Relaxed surfaces of K3NaIr8Zn4Ge8 (P4mm)

Miller indices refer to the conventional cell with roughly a = 5.8 Å, c = 13.6 Å. A slab's termination, or an adsorbate's site, needn't be the most stable one. Unless it was free, the lattice is the bulk crystal's, which may come from another functional.

A (103) slab (40 Ge, 40 Ir, 15 K, 5 Na and 20 Zn atoms), relaxed in r2SCAN+rVV10 with the first 36 atoms held:
120
Lattice="5.8212 0 0 0 22.1228 0 0 0 36.5182" pbc="T T F"
Ge 0 18.718 16.097
Ir 1.456 20.728 16.31
Ir 4.365 20.728 16.31
Ge 0 0.604 16.511
Zn 2.911 4.396 16.645
K 0 11.766 16.641
K 0 15.51 16.714
Zn 2.911 0.793 16.754
Ge 0 4.586 16.891
Ir 1.458 6.586 17.087
Ir 4.363 6.586 17.087
Ge 0 8.607 17.32
Ge 2.911 16.417 17.879
Na 2.911 9.15 18.017
Ir 1.456 18.429 18.097
Ir 4.365 18.429 18.097
Ge 2.911 20.429 18.298
Zn 0 2.098 18.432
K 2.911 13.213 18.501
Zn 0 20.619 18.542
Ge 2.911 2.279 18.664
Ir 1.458 4.284 18.877
Ir 4.363 4.284 18.877
Ge 2.911 6.31 19.107
Ge 0 14.123 19.671
Ir 1.456 16.132 19.883
Ir 4.365 16.132 19.883
Ge 0 18.132 20.085
K 0 7.171 20.214
Zn 2.911 21.923 20.219
K 0 10.915 20.287
Zn 2.911 18.321 20.328
Ge 0 22.114 20.464
Ir 1.458 1.991 20.66
Ir 4.363 1.991 20.66
Ge 0 4.012 20.893
K 2.911 5.836 7.491
Ge 0 6.043 8.987
Ir 1.435 7.994 9.434
Ir 4.387 7.994 9.434
Ge 0 9.9 9.424
K 0 2.719 9.465
K 0 15.107 9.605
Zn 2.911 10.024 9.809
Ge 2.911 3.537 10.735
Ir 1.442 5.516 10.972
Ir 4.379 5.516 10.972
Zn 0 11.714 11.107
K 2.911 0.254 11.281
Ge 2.911 7.495 11.29
Zn 0 7.724 11.55
Ge 2.911 11.752 11.553
Ge 2.911 15.515 11.938
Ir 1.452 13.638 12.022
Ir 4.37 13.638 12.022
Ge 0 1.186 12.513
Ir 1.458 3.191 12.741
Ir 4.363 3.191 12.741
Ge 0 5.185 12.954
K 0 19.97 13.05
Zn 2.911 9.106 13.094
Zn 2.911 5.379 13.191
Ge 0 9.28 13.38
Ir 1.454 11.233 13.56
Ir 4.367 11.233 13.56
Ge 0 13.339 13.92
Ge 2.911 21.011 14.308
Ir 1.453 0.893 14.521
Ir 4.368 0.893 14.521
Na 2.911 13.837 14.573
Ge 2.911 2.891 14.732
K 2.911 17.693 14.739
Zn 0 6.721 14.842
Zn 0 3.086 14.972
Ge 2.911 6.888 15.096
Ir 1.463 8.892 15.34
Ir 4.358 8.892 15.34
Ge 2.911 10.929 15.537
Ge 2.911 11.789 21.454
Ir 1.466 13.822 21.635
Ir 4.355 13.822 21.635
Na 2.911 4.598 21.727
Ge 2.911 15.823 21.867
K 2.911 8.482 22.042
Zn 0 19.634 21.993
Zn 0 15.992 22.125
Ge 2.911 19.826 22.233
Ir 1.452 21.83 22.452
Ir 4.369 21.83 22.452
Ge 2.911 1.716 22.675
Ge 0 9.409 23.079
Ir 1.457 11.489 23.427
Ir 4.364 11.489 23.427
Ge 0 13.442 23.594
Zn 2.911 17.334 23.781
Zn 2.911 13.62 23.887
K 0 2.821 23.969
Ge 0 17.531 24.014
Ir 1.454 19.53 24.224
Ir 4.367 19.53 24.224
Ge 0 21.549 24.467
Ir 1.454 9.09 24.972
Ir 4.367 9.09 24.972
Ge 2.911 7.211 25.058
Na 2.911 22.081 25.176
Ge 2.911 10.975 25.432
Zn 0 14.992 25.435
Ge 2.911 15.234 25.691
Zn 0 11.036 25.852
Ir 1.438 17.222 26.003
Ir 4.384 17.222 26.003
Ge 2.911 19.202 26.234
Zn 2.911 12.711 27.172
K 0 7.752 27.458
Ge 0 12.833 27.55
Ir 1.435 14.743 27.549
Ir 4.387 14.743 27.549
K 0 20.05 27.499
Ge 0 16.687 28.013
Na 2.911 16.992 28.801
